Relaxed point defects in Bi2SO6 (C2/c)

Each is one defect in a periodic cell, named by the atoms that it adds and removes. Nearby atoms may have rearranged, and its site needn't be the most stable one. Unless it was free, the lattice is the bulk crystal's, which may come from another functional.

Fe in place of one Bi atom (Bi19FeO60S10, charge -1, atomic moments summing to 3.9 μB), loosely relaxed in r2SCAN:
90
Lattice="-7.1134 6.3441 -0.0116 -4.7527 -6.3441 -7.8548 -2.3607 -8.4588 7.8432" pbc="T T T"
O -4.349 -5.447 -6.906
O -8.696 -2.052 -6.926
Fe -9.993 -0.535 -6.889
O -6.313 -4.119 -6.513
S -5.036 -4.565 -5.945
O -11.248 -1.652 -5.52
O -9.163 -4.137 -4.925
O -9.246 0.057 -4.894
O -5.771 -9.545 -4.738
O -5.33 -5.332 -4.707
Bi -8.118 -6.326 -4.609
Bi -8.188 -2.113 -4.555
Bi -3.754 -2.095 -3.275
O -6.3 -7.352 -3.153
Bi -3.746 -6.296 -3.236
Bi -10.854 -4.237 -3.245
O -6.318 -3.186 -3.198
O -6.297 1.076 -3.15
O -9.806 -6.372 -3.047
O -9.758 -2.288 -2.959
O -2.766 -4.295 -2.949
O -7.704 -9.078 -2.265
O -7.734 -4.868 -2.256
O -7.769 -0.601 -2.27
O -7.734 3.79 -2.145
S -6.515 -12.451 -1.983
S -6.533 -8.227 -1.983
S -6.559 -4.025 -2
S -6.575 0.22 -1.979
O -12.343 -6.805 -1.848
O -5.313 -9.016 -1.723
O -5.346 -4.816 -1.708
O -5.393 -0.604 -1.682
O -10.306 -8.519 -1.065
O -10.378 -4.322 -1.003
O -3.237 -2.127 -0.926
O -10.331 -0.087 -0.893
O -6.754 -11.633 -0.782
O -6.804 -7.39 -0.798
O -6.823 -3.143 -0.843
O -6.859 1.084 -0.815
Bi -9.379 -10.45 -0.689
Bi -2.214 0.049 -0.663
Bi -9.384 -6.367 -0.599
Bi -2.219 -4.17 -0.641
Bi -9.298 -2.101 -0.63
Bi -4.958 2.097 0.634
Bi -4.939 -10.564 0.68
Bi -4.916 -6.358 0.675
Bi -4.943 -2.116 0.665
O -7.578 -9.522 0.763
O -7.518 -5.296 0.768
O -7.497 -1.062 0.771
O -7.512 3.169 0.779
O -3.903 -4.116 0.928
O -3.925 0.084 0.918
O -3.869 -8.339 1
O -10.915 -6.049 1.005
O -8.946 -7.81 1.707
O -8.894 -3.55 1.675
O -1.722 -1.388 1.687
O -8.927 0.656 1.65
S -7.74 -4.432 1.945
S -7.75 -0.182 1.935
S -7.765 -8.669 1.954
S -7.76 4 1.974
O -6.493 -11.906 2.24
O -6.545 -7.886 2.205
O -6.512 -3.667 2.228
O -6.541 0.618 2.2
O -4.401 -1.953 2.927
O -4.451 -10.407 3.004
O -4.405 -6.278 2.967
O -8.021 -9.53 3.123
O -8.049 -5.285 3.111
O -8.021 -1.025 3.114
Bi -10.524 -6.438 3.164
Bi -3.37 -8.463 3.309
Bi -3.419 -4.237 3.299
Bi -6.171 -6.296 4.599
Bi -6.15 -2.006 4.623
O -1.677 -5.213 4.692
O -8.532 -3.118 4.768
O -5.086 -8.541 4.941
O -5.109 -4.339 4.883
O -2.902 -7.02 5.669
S -8.814 -3.981 5.938
O -7.696 -4.939 6.111
O -5.686 -6.508 6.834
O -8.886 -3.155 7.147

Fe in place of one Bi atom (Bi19FeO60S10, charge +1, atomic moments summing to 3.8 μB), loosely relaxed in r2SCAN:
90
Lattice="-7.1134 6.3441 -0.0116 -4.7527 -6.3441 -7.8548 -2.3607 -8.4588 7.8432" pbc="T T T"
O -5.231 -5.26 -7.107
O -8.448 -1.69 -6.797
O -6.578 -3.551 -6.107
S -5.386 -4.424 -5.913
O -11.322 -1.611 -5.57
O -9.022 0.169 -5.085
O -9.181 -4.131 -4.874
O -5.767 -9.584 -4.744
O -5.619 -5.29 -4.733
Bi -8.148 -6.375 -4.648
Bi -8.102 -2.197 -4.53
Bi -3.809 -6.316 -3.318
Bi -10.932 -4.186 -3.316
Bi -3.754 -2.077 -3.251
O -6.283 -3.141 -3.154
O -6.122 -7.388 -3.112
O -6.267 1.069 -3.134
O -9.86 -6.413 -2.995
O -9.862 -2.231 -2.954
O -9.801 1.992 -3.034
O -7.751 -8.948 -2.286
O -7.699 -4.85 -2.266
O -7.72 3.532 -2.329
O -7.72 -0.58 -2.186
S -6.588 -12.489 -2.017
S -6.493 -8.249 -1.967
S -6.501 -4.033 -1.994
S -6.491 0.196 -1.965
O -12.461 -6.874 -1.807
O -5.293 -4.853 -1.78
O -5.387 -9.179 -1.669
O -5.302 -0.649 -1.739
O -10.472 -0.18 -1.055
O -10.361 -4.325 -1
O -3.21 -2.258 -0.996
O -6.862 -11.612 -0.85
O -10.295 -8.441 -0.759
O -6.719 -7.384 -0.786
Bi -9.239 -6.252 -0.767
O -6.733 -3.205 -0.799
O -6.663 1.054 -0.762
Bi -9.263 -10.605 -0.706
Bi -2.195 -4.197 -0.657
Bi -9.383 -2.102 -0.694
Bi -2.109 0.041 -0.632
Bi -4.959 -6.413 0.639
Bi -12.092 -4.321 0.616
Bi -4.945 -2.171 0.634
Bi -4.983 2.053 0.64
O -7.321 -9.57 0.789
O -7.385 -5.312 0.806
O -7.379 -1.099 0.793
O -7.569 3.144 0.764
O -3.98 -8.456 0.908
O -10.925 -6.439 0.902
O -3.874 -4.149 0.919
Fe -10.906 -8.331 0.982
O -3.955 0.131 0.979
O -8.851 -7.892 1.6
O -8.897 -3.679 1.691
O -1.843 -1.473 1.687
O -8.947 0.475 1.684
S -7.656 -8.711 1.944
S -7.674 -0.223 1.936
S -7.674 -4.45 1.97
S -7.784 4 1.961
O -6.526 -12.097 2.164
O -6.548 0.704 2.177
O -6.514 -7.846 2.262
O -6.504 -3.589 2.25
O -4.413 -10.506 2.923
O -4.536 -1.954 2.947
O -4.45 -6.253 2.988
O -7.972 -9.551 3.11
O -7.898 -5.312 3.155
O -7.829 -1.062 3.155
Bi -3.399 -8.491 3.265
Bi -3.4 -4.275 3.256
Bi -10.458 -6.238 3.377
Bi -6.108 -6.302 4.592
O -1.686 -5.276 4.643
Bi -6.174 -2.035 4.551
O -8.701 -3.151 4.673
O -5.029 -8.593 4.847
O -5.057 -4.333 4.928
O -3.014 -7.011 5.614
S -8.959 -3.996 5.87
O -7.733 -4.748 6.194
O -5.575 -6.355 6.94
O -9.37 -3.16 6.991

Fe in place of one Bi atom (Bi19FeO60S10, charge -3, atomic moments summing to 3.8 μB), loosely relaxed in r2SCAN:
90
Lattice="-7.1134 6.3441 -0.0116 -4.7527 -6.3441 -7.8548 -2.3607 -8.4588 7.8432" pbc="T T T"
O -8.789 -2.21 -7.41
O -5.162 -5.221 -7.116
Fe -9.286 -0.872 -6.214
O -6.612 -3.604 -6.115
S -5.378 -4.4 -5.922
O -11.308 -1.467 -5.557
O -9.299 -4.194 -5.013
O -9.491 0.494 -4.937
O -5.588 -5.302 -4.759
O -5.666 -9.526 -4.746
Bi -8.151 -6.276 -4.626
Bi -8.055 -2.391 -4.293
Bi -3.807 -6.249 -3.304
Bi -10.938 -4.204 -3.299
Bi -3.715 -2.075 -3.235
O -6.267 1.085 -3.167
O -6.26 -7.35 -3.149
O -9.816 -6.348 -3.028
O -10.001 -2.137 -2.967
O -5.747 -3.323 -2.912
O -2.799 -4.23 -2.844
O -7.657 -9.115 -2.354
O -7.743 -0.615 -2.338
O -7.835 3.676 -2.268
O -7.551 -4.803 -2.211
S -6.464 -12.461 -2.024
S -6.519 -8.254 -2.013
S -6.583 0.239 -2.01
O -12.339 -6.878 -1.846
S -6.326 -4.105 -1.818
O -5.31 -9.047 -1.722
O -5.388 -0.548 -1.647
O -5.282 -5.07 -1.406
O -10.105 -8.461 -1.164
O -10.386 -4.316 -1.065
O -3.294 -2.16 -0.939
O -10.255 -0.078 -0.897
O -6.952 1.097 -0.868
O -6.686 -11.613 -0.845
Bi -9.333 -10.5 -0.755
O -6.825 -7.453 -0.813
Bi -9.313 -2.116 -0.754
Bi -2.225 -4.184 -0.66
O -6.638 -3.19 -0.703
Bi -9.33 -6.361 -0.631
Bi -2.11 0.038 -0.647
Bi -4.925 2.117 0.532
Bi -4.89 -6.389 0.649
Bi -12.013 -4.216 0.608
Bi -4.911 -2.081 0.682
O -7.531 -1.071 0.734
O -7.538 -9.547 0.805
O -7.369 -5.33 0.79
O -7.349 3.169 0.799
O -10.956 -2.067 0.89
O -10.823 -6.01 0.979
O -3.931 -4.103 0.973
O -3.806 0.106 0.96
O -8.842 -3.627 1.621
O -1.78 -1.527 1.613
O -8.926 -7.826 1.714
O -8.936 0.645 1.657
S -7.659 -4.443 1.937
S -7.773 -0.224 1.918
S -7.699 4.027 1.943
S -7.76 -8.698 1.986
O -6.574 -12.004 2.19
O -6.533 -7.907 2.241
O -6.477 -3.614 2.23
O -6.556 0.543 2.207
O -11.506 -4.134 2.931
O -4.393 -6.258 2.957
O -4.382 -1.968 2.989
O -7.943 -5.29 3.11
O -8.067 -1.094 3.073
O -8.012 -9.547 3.163
Bi -10.514 -6.266 3.166
Bi -3.404 -4.223 3.258
Bi -10.45 -2.15 3.268
Bi -6.1 -6.359 4.556
O -1.556 -5.238 4.643
Bi -6.095 -2.011 4.616
O -8.7 -3.15 4.656
O -5.102 -4.341 4.843
O -4.993 -8.507 4.867
O -2.888 -6.971 5.596
S -8.954 -4.007 5.85
O -7.806 -4.909 6.017
O -5.575 -6.51 6.788
O -9.147 -3.159 7.015

Fe in place of one Bi atom (Bi19FeO60S10, charge -2, atomic moments summing to 2.9 μB), loosely relaxed in r2SCAN:
90
Lattice="-7.1134 6.3441 -0.0116 -4.7527 -6.3441 -7.8548 -2.3607 -8.4588 7.8432" pbc="T T T"
O -8.725 -2.218 -7.281
O -5.14 -5.247 -7.085
Fe -9.293 -0.862 -6.209
O -6.573 -3.617 -6.09
S -5.339 -4.414 -5.898
O -11.279 -1.491 -5.565
O -9.237 -4.171 -4.965
O -9.387 0.376 -4.848
O -5.648 -9.524 -4.737
O -5.539 -5.294 -4.715
Bi -8.139 -6.327 -4.623
Bi -8.075 -2.35 -4.399
Bi -3.801 -6.245 -3.259
Bi -10.903 -4.228 -3.278
O -6.291 -7.346 -3.163
Bi -3.73 -2.054 -3.244
O -6.28 1.066 -3.174
O -9.81 -6.377 -3.037
O -5.891 -3.202 -2.987
O -9.865 -2.23 -2.966
O -2.833 -4.246 -2.867
O -7.649 -9.129 -2.336
O -7.654 -4.689 -2.312
O -7.712 -0.666 -2.312
O -7.805 3.639 -2.276
S -6.466 -12.463 -2.016
S -6.522 -8.244 -2.015
S -6.563 0.215 -2.01
S -6.409 -4.034 -1.891
O -12.337 -6.876 -1.843
O -5.29 -9.007 -1.734
O -5.348 -0.55 -1.666
O -5.363 -5.012 -1.534
O -10.136 -8.496 -1.143
O -10.398 -4.323 -1.031
O -3.268 -2.167 -0.946
O -10.295 -0.081 -0.92
O -6.913 1.072 -0.862
O -6.686 -11.618 -0.831
Bi -9.321 -10.497 -0.763
O -6.835 -7.43 -0.825
Bi -2.203 -4.177 -0.667
O -6.688 -3.167 -0.732
Bi -9.32 -2.108 -0.684
Bi -9.362 -6.384 -0.609
Bi -2.104 0.041 -0.646
Bi -4.927 2.087 0.545
Bi -12.029 -4.225 0.628
Bi -4.916 -6.376 0.65
Bi -4.916 -2.086 0.67
O -7.508 -1.069 0.748
O -7.542 -9.534 0.772
O -7.433 -5.318 0.76
O -7.368 3.158 0.795
O -3.862 -8.374 0.922
O -3.923 -4.111 0.936
O -10.846 -6.023 1.006
O -3.822 0.099 0.952
O -8.863 -3.595 1.628
O -1.762 -1.512 1.63
O -8.946 -7.831 1.694
O -8.918 0.648 1.656
S -7.693 -4.442 1.922
S -7.749 -0.211 1.927
S -7.69 4.02 1.946
S -7.761 -8.684 1.954
O -6.528 -12.018 2.197
O -6.546 -7.881 2.207
O -6.489 -3.649 2.219
O -6.534 0.566 2.207
O -4.406 -6.251 2.938
O -4.386 -10.462 2.963
O -4.386 -1.99 2.969
O -8.008 -9.536 3.129
O -7.997 -5.3 3.085
O -8.035 -1.072 3.09
Bi -10.501 -6.271 3.204
Bi -3.388 -4.237 3.249
Bi -10.449 -2.129 3.269
Bi -6.114 -6.349 4.56
Bi -6.109 -2.024 4.621
O -1.565 -5.234 4.655
O -8.688 -3.159 4.667
O -5.077 -4.358 4.843
O -5.006 -8.498 4.865
O -2.894 -6.971 5.612
S -8.945 -4.015 5.86
O -7.778 -4.893 6.056
O -5.598 -6.5 6.801
O -9.173 -3.17 7.021

Fe in place of one Bi atom (Bi19FeO60S10, atomic moments summing to 4.8 μB), loosely relaxed in r2SCAN:
90
Lattice="-7.1134 6.3441 -0.0116 -4.7527 -6.3441 -7.8548 -2.3607 -8.4588 7.8432" pbc="T T T"
O -8.744 -1.989 -6.92
Fe -10 -0.566 -6.752
O -6.307 -4.183 -6.556
S -5.033 -4.572 -5.944
O -11.238 -1.658 -5.56
O -9.312 0.056 -5.027
O -9.137 -4.147 -4.931
O -5.752 -9.526 -4.751
O -5.335 -5.338 -4.709
Bi -8.119 -6.335 -4.616
Bi -8.177 -2.163 -4.519
Bi -3.774 -2.093 -3.277
Bi -3.783 -6.267 -3.188
Bi -10.842 -4.256 -3.238
O -6.362 -3.192 -3.22
O -6.282 -7.359 -3.143
O -9.797 -6.361 -3.064
O -6.271 1.098 -3.146
O -2.766 -4.306 -2.959
O -9.746 -2.296 -2.968
O -7.701 -9.077 -2.26
O -7.74 -4.898 -2.265
O -7.791 -0.558 -2.305
S -6.509 -12.446 -1.986
S -6.528 -8.227 -1.968
S -6.578 -4.038 -2.016
S -6.568 0.221 -1.999
O -7.711 3.926 -2.001
O -12.323 -6.774 -1.853
O -5.312 -9.019 -1.699
O -5.346 -4.81 -1.747
O -5.413 -0.644 -1.715
O -10.287 -8.502 -1.08
O -10.377 -4.306 -0.998
O -6.836 -3.164 -0.856
O -3.255 -2.149 -0.944
O -10.372 -0.094 -0.903
O -6.759 -11.626 -0.785
O -6.81 -7.382 -0.792
O -6.827 1.067 -0.81
Bi -9.372 -10.419 -0.711
Bi -2.231 0.033 -0.689
Bi -9.371 -6.364 -0.603
Bi -2.237 -4.191 -0.644
Bi -9.306 -2.101 -0.624
Bi -4.972 2.033 0.603
Bi -4.949 -10.553 0.652
Bi -4.934 -6.363 0.701
Bi -4.961 -2.122 0.663
O -7.579 -9.518 0.755
O -7.541 -5.302 0.785
O -7.495 -1.066 0.765
O -7.516 3.151 0.76
O -3.904 -4.122 0.921
O -3.933 0.06 0.893
O -6.651 -13.902 0.958
O -3.878 -8.339 1.021
O -10.916 -6.038 0.996
O -8.894 -3.511 1.648
O -8.923 0.657 1.637
O -8.951 -7.799 1.69
O -1.716 -1.389 1.657
S -7.776 -8.663 1.945
S -7.745 -0.18 1.924
S -7.767 3.99 1.939
S -7.773 -4.425 1.951
O -6.534 -11.881 2.233
O -6.553 -7.883 2.203
O -6.535 0.624 2.183
O -6.529 -3.698 2.265
O -4.392 -1.964 2.916
O -4.416 -10.46 3.026
O -4.389 -6.299 2.975
O -8.037 -9.521 3.115
Bi -10.526 -6.384 3.137
O -8.149 -5.256 3.116
O -8.015 -1.015 3.111
Bi -3.361 -8.463 3.312
Bi -3.425 -4.257 3.308
Bi -6.173 -6.314 4.598
Bi -6.148 -1.987 4.606
O -1.686 -5.207 4.687
O -5.109 -8.537 4.912
O -5.088 -4.345 4.902
O -8.468 -3.078 4.869
O -2.883 -7.033 5.675
S -8.738 -3.949 6.027
O -7.681 -4.972 6.145
O -5.701 -6.546 6.818
O -8.707 -3.128 7.263

Cr in place of one Bi atom (Bi19CrO60S10, charge +3), loosely relaxed in r2SCAN:
90
Lattice="-7.1134 6.3441 -0.0116 -4.7527 -6.3441 -7.8548 -2.3607 -8.4588 7.8432" pbc="T T T"
O -5.36 -5.269 -7.145
O -8.529 -1.681 -6.86
O -6.643 -3.541 -6.121
S -5.454 -4.429 -5.951
O -11.336 -1.672 -5.414
O -9.192 0.093 -5.326
O -9.197 -4.131 -4.884
O -5.662 -5.291 -4.756
Bi -8.059 -6.4 -4.706
Bi -8.139 -2.2 -4.524
Bi -3.878 -6.353 -3.324
Bi -10.894 -4.239 -3.303
Bi -3.808 -2.129 -3.346
O -6.405 -3.153 -3.196
O -6.41 1.123 -3.183
O -6.142 -7.406 -3.12
O -9.743 1.941 -3.095
O -9.793 -6.398 -3.009
O -9.837 -2.256 -2.928
O -7.806 -8.959 -2.338
O -7.732 -4.922 -2.274
O -7.766 -0.601 -2.225
S -6.567 -8.254 -1.977
S -6.569 -4.049 -2.024
S -6.555 0.22 -2.02
O -12.395 -6.581 -1.751
O -5.322 -4.815 -1.834
O -5.337 -0.589 -1.83
O -5.459 -9.172 -1.628
O -7.5 4.602 -1.343
O -3.253 -2.321 -1.084
O -3.392 -6.493 -1.036
O -10.309 -4.283 -0.977
O -7.094 -11.585 -0.935
Bi -9.269 -10.819 -0.788
O -10.355 -8.518 -0.763
O -6.834 -7.365 -0.82
Bi -9.254 -6.214 -0.77
O -6.82 -3.229 -0.828
O -6.733 1.064 -0.804
Bi -2.259 -4.278 -0.699
Bi -9.344 -2.095 -0.693
Bi -2.194 -0.034 -0.682
O -12.879 -8.946 -0.228
Bi -5.101 -10.526 0.572
Cr -11.356 -8.538 0.617
Bi -5.031 -6.393 0.618
Bi -4.944 -2.219 0.559
Bi -5.08 1.937 0.682
O -7.294 -9.545 0.799
O -11.096 -6.724 0.769
O -7.51 -5.329 0.849
O -3.894 -4.243 0.829
O -7.289 -1.114 0.788
O -4.07 -8.47 0.926
O -3.938 0.051 0.913
O -7.451 3.081 0.854
O -8.892 -7.927 1.585
O -8.86 -3.521 1.65
O -1.802 -1.536 1.657
O -8.907 0.389 1.7
S -7.689 -8.684 1.948
S -7.613 -0.269 1.94
S -7.727 -4.4 1.989
S -7.771 3.933 2.021
O -6.584 -12.112 2.105
O -6.464 -3.649 2.226
O -6.506 0.697 2.179
O -6.556 -7.797 2.271
O -4.493 -10.524 2.822
O -4.428 -1.975 2.821
O -4.42 -6.384 2.945
O -7.981 -9.543 3.113
Bi -10.568 -6.447 3.103
Bi -3.446 -8.525 3.182
O -8.04 -5.162 3.212
Bi -3.367 -4.348 3.199
O -1.082 -3.297 3.151
O -7.711 -1.101 3.171
Bi -5.979 -2.047 4.401
Bi -6.117 -6.438 4.495
O -1.803 -5.327 4.569
O -5.11 -8.604 4.751
O -4.98 -4.479 4.897
O -8.15 -2.88 5.176
O -2.881 -7.198 5.622
S -1.874 -6.144 5.802
S -8.443 -3.579 6.409
O -7.581 -4.739 6.583
O -5.525 -6.461 6.83

Cr in place of one Bi atom (Bi19CrO60S10, charge +1, atomic moments summing to 1.8 μB), loosely relaxed in r2SCAN:
90
Lattice="-7.1134 6.3441 -0.0116 -4.7527 -6.3441 -7.8548 -2.3607 -8.4588 7.8432" pbc="T T T"
O -5.086 -5.289 -7.099
O -8.76 -2.22 -6.909
O -6.527 -3.601 -6.183
S -5.315 -4.43 -5.938
O -11.226 -1.528 -5.667
O -9.175 0.049 -5.525
O -9.165 -4.215 -4.905
O -5.577 -5.27 -4.741
O -12.702 -3.187 -4.743
Bi -8.135 -6.381 -4.624
Bi -8.161 -2.242 -4.602
Bi -10.89 -4.24 -3.277
Bi -3.763 -2.077 -3.332
Bi -3.897 -6.246 -3.221
O -6.388 -3.169 -3.218
O -6.273 1.093 -3.163
O -6.175 -7.347 -3.108
O -9.835 -6.417 -3.052
O -2.761 -4.323 -2.992
O -9.803 -2.279 -3.011
O -7.782 -0.591 -2.352
O -7.788 -8.904 -2.252
O -7.737 -4.915 -2.281
S -6.559 -12.459 -1.995
S -6.578 -4.044 -2.04
S -6.567 0.199 -2.033
S -6.522 -8.21 -1.946
O -7.697 4.044 -1.896
O -5.335 -4.824 -1.814
O -5.402 -9.134 -1.693
O -12.36 -6.69 -1.722
O -5.397 -0.652 -1.742
O -3.372 -6.484 -1.014
O -10.284 -4.247 -1
O -3.243 -2.22 -1.025
O -6.959 -11.575 -0.872
O -6.809 -3.212 -0.85
O -6.714 -7.342 -0.766
O -6.847 1.023 -0.832
Bi -2.202 -4.165 -0.707
Bi -9.314 -2.084 -0.734
Bi -2.122 -0.037 -0.662
Bi -9.287 -10.689 -0.645
Bi -9.327 -6.238 -0.606
O -10.639 -8.637 -0.494
Bi -4.915 -2.166 0.59
Bi -5.014 1.968 0.599
Bi -4.941 -10.49 0.663
Cr -11.872 -9.034 0.676
Bi -4.946 -6.372 0.67
O -7.508 -9.484 0.751
O -7.61 -5.28 0.759
O -7.35 -1.129 0.796
O -7.413 3.113 0.764
O -3.852 -4.166 0.891
O -3.853 0.021 0.896
O -3.902 -8.349 0.977
O -10.804 -5.915 0.969
O -1.755 -1.536 1.638
O -8.86 -7.74 1.684
O -8.874 -3.443 1.658
O -8.894 0.446 1.722
S -7.718 -8.64 1.941
S -7.627 -0.26 1.946
S -7.669 3.997 1.927
S -7.819 -4.421 1.959
O -6.491 -12.051 2.182
O -6.485 -7.873 2.222
O -6.491 0.651 2.177
O -6.53 -3.785 2.296
O -4.518 -1.984 2.89
O -4.42 -10.435 2.966
Bi -10.49 -6.452 3.049
O -4.36 -6.294 2.995
O -8.011 -9.505 3.099
O -8.236 -5.267 3.095
O -7.76 -1.108 3.173
Bi -3.359 -8.471 3.289
Bi -3.36 -4.299 3.289
Bi -6.079 -2.02 4.492
Bi -6.087 -6.376 4.589
O -1.689 -5.275 4.633
O -5.083 -8.525 4.86
O -4.963 -4.418 4.94
O -8.396 -3.091 4.895
O -2.865 -7.116 5.633
S -8.68 -3.928 6.066
O -7.683 -4.998 6.194
O -5.523 -6.505 6.858
O -8.589 -3.073 7.309

Cr in place of one Bi atom (Bi19CrO60S10, charge -1, atomic moments summing to 3.4 μB), loosely relaxed in r2SCAN:
90
Lattice="-7.1134 6.3441 -0.0116 -4.7527 -6.3441 -7.8548 -2.3607 -8.4588 7.8432" pbc="T T T"
O -5.167 -5.293 -7.111
O -8.592 -1.962 -6.879
O -6.538 -3.605 -6.107
S -5.34 -4.455 -5.922
O -11.314 -1.588 -5.538
O -9.182 -4.115 -4.89
O -9.151 0.098 -4.934
O -5.749 -9.575 -4.739
O -5.547 -5.313 -4.734
Bi -8.145 -6.368 -4.628
Bi -8.1 -2.158 -4.633
Bi -10.849 -0.002 -3.392
Bi -10.88 -4.182 -3.291
O -6.24 -7.381 -3.157
Bi -3.74 -2.08 -3.247
O -6.242 -3.158 -3.135
O -6.27 1.067 -3.143
O -9.835 -6.42 -2.983
O -9.823 -2.222 -2.975
O -9.812 2.003 -3.013
O -7.726 -9.03 -2.261
O -7.732 3.547 -2.317
O -7.708 -4.82 -2.232
O -7.714 -0.592 -2.204
S -6.545 -12.481 -2.006
S -6.506 -8.247 -1.993
S -6.499 -4.018 -1.962
S -6.507 0.215 -1.959
O -12.435 -6.918 -1.821
O -5.334 -9.102 -1.73
O -5.314 -4.853 -1.7
O -5.311 -0.614 -1.709
O -10.342 -8.519 -0.957
O -10.365 -4.356 -1.007
O -3.225 -2.235 -0.968
O -10.356 -0.119 -0.983
O -6.759 -11.632 -0.814
O -6.734 -7.392 -0.805
O -6.742 -3.155 -0.785
O -6.722 1.082 -0.781
Bi -9.322 -10.529 -0.662
Bi -9.289 -6.314 -0.701
Bi -2.203 -4.211 -0.67
Bi -9.323 -2.082 -0.684
Bi -2.148 0.049 -0.629
Bi -4.919 -6.396 0.623
Bi -12.058 -4.374 0.628
Bi -4.93 2.171 0.638
Bi -4.937 -2.143 0.655
O -7.39 -9.551 0.782
O -7.419 -5.314 0.782
O -7.456 -1.068 0.782
O -7.507 3.157 0.782
Cr -11.304 -8.413 0.86
O -3.886 -8.376 0.933
O -10.994 -6.339 0.905
O -3.877 -4.12 0.934
O -3.909 0.152 0.974
O -8.847 -7.866 1.665
O -8.896 -3.662 1.686
O -1.817 -1.473 1.681
O -8.939 0.585 1.674
S -7.656 -8.688 1.95
S -7.677 -4.45 1.951
S -7.723 -0.206 1.953
S -7.764 4.005 1.97
O -6.493 -12.1 2.165
O -6.469 -7.861 2.232
O -6.5 -3.6 2.21
O -6.549 0.64 2.223
O -4.411 -10.506 2.947
O -4.429 -6.242 2.978
O -4.453 -1.972 2.953
O -7.925 -9.543 3.125
O -7.899 -5.306 3.138
O -7.967 -1.068 3.129
Bi -3.38 -8.507 3.249
Bi -10.482 -6.36 3.29
Bi -3.406 -4.238 3.268
Bi -6.1 -6.307 4.573
Bi -6.164 -2.056 4.643
O -1.634 -5.252 4.673
O -8.677 -3.158 4.687
O -5.04 -8.575 4.863
O -5.094 -4.325 4.903
O -2.989 -6.971 5.63
S -8.96 -4.009 5.873
O -7.742 -4.781 6.194
O -5.596 -6.39 6.904
O -9.332 -3.164 7

Cr in place of one Bi atom (Bi19CrO60S10, atomic moments summing to 2.7 μB), loosely relaxed in r2SCAN:
90
Lattice="-7.1134 6.3441 -0.0116 -4.7527 -6.3441 -7.8548 -2.3607 -8.4588 7.8432" pbc="T T T"
O -8.721 -2.125 -6.907
Cr -9.886 -0.573 -6.938
O -6.226 -4.249 -6.651
S -4.956 -4.609 -6.011
O -11.135 -1.585 -5.723
O -9.207 0 -5.135
O -9.168 -4.19 -4.931
O -5.274 -5.383 -4.788
O -12.677 -3.107 -4.758
Bi -8.142 -6.364 -4.6
Bi -8.189 -2.161 -4.546
Bi -3.766 -2.08 -3.293
Bi -3.774 -6.282 -3.214
Bi -10.861 -4.262 -3.246
O -6.31 -3.235 -3.243
O -6.289 1.084 -3.171
O -6.262 -7.351 -3.125
O -9.799 -6.41 -3.03
O -2.751 -4.329 -2.982
O -9.789 -2.297 -2.995
O -7.731 -4.906 -2.278
O -7.795 -0.596 -2.35
O -7.784 -8.968 -2.224
S -6.518 -12.418 -1.997
S -6.54 -8.212 -1.951
S -6.554 -4.06 -2.037
S -6.587 0.204 -2.025
O -7.72 3.895 -2.039
O -12.322 -6.739 -1.879
O -5.335 -4.857 -1.752
O -5.376 -9.084 -1.713
O -5.421 -0.642 -1.73
O -10.346 -4.309 -0.987
O -3.247 -2.155 -0.969
O -6.806 -3.179 -0.88
O -10.379 -0.108 -0.93
O -6.753 -11.604 -0.796
O -10.579 -8.593 -0.829
O -6.748 -7.362 -0.763
O -6.877 1.041 -0.842
Bi -9.413 -10.463 -0.673
Bi -2.231 -4.169 -0.666
Bi -2.214 0.058 -0.679
Bi -9.397 -6.352 -0.579
Bi -9.303 -2.111 -0.632
Bi -4.958 -2.131 0.647
Bi -4.984 2.016 0.626
Bi -4.955 -10.538 0.678
Bi -4.926 -6.34 0.672
O -7.602 -5.288 0.749
O -7.486 3.134 0.734
O -7.583 -9.512 0.753
O -7.487 -1.089 0.781
O -6.525 -13.893 0.893
O -3.892 -4.122 0.915
O -3.911 0.044 0.884
O -3.871 -8.315 0.999
O -10.907 -6.016 0.994
O -1.663 -1.394 1.643
O -8.92 -7.775 1.696
O -8.909 -3.495 1.663
O -8.915 0.618 1.677
S -7.76 -8.661 1.946
S -7.793 -4.424 1.936
S -7.726 -0.204 1.942
S -7.675 4.023 1.891
O -6.504 -11.892 2.203
O -6.528 -7.896 2.207
O -6.536 -3.715 2.229
O -6.519 0.611 2.182
O -4.443 -1.963 2.901
O -4.435 -10.401 3.003
O -4.397 -6.25 2.985
O -8.037 -9.522 3.111
Bi -10.513 -6.459 3.115
O -8.148 -5.268 3.095
O -7.954 -1.041 3.142
Bi -3.37 -8.451 3.296
Bi -3.443 -4.229 3.303
Bi -6.167 -6.311 4.58
O -1.709 -5.183 4.671
Bi -6.194 -1.997 4.665
O -8.49 -3.091 4.837
O -5.109 -8.516 4.913
O -5.093 -4.32 4.894
O -2.878 -7.022 5.674
S -8.75 -3.983 5.986
O -7.688 -4.995 6.097
O -5.678 -6.514 6.816
O -8.716 -3.176 7.231
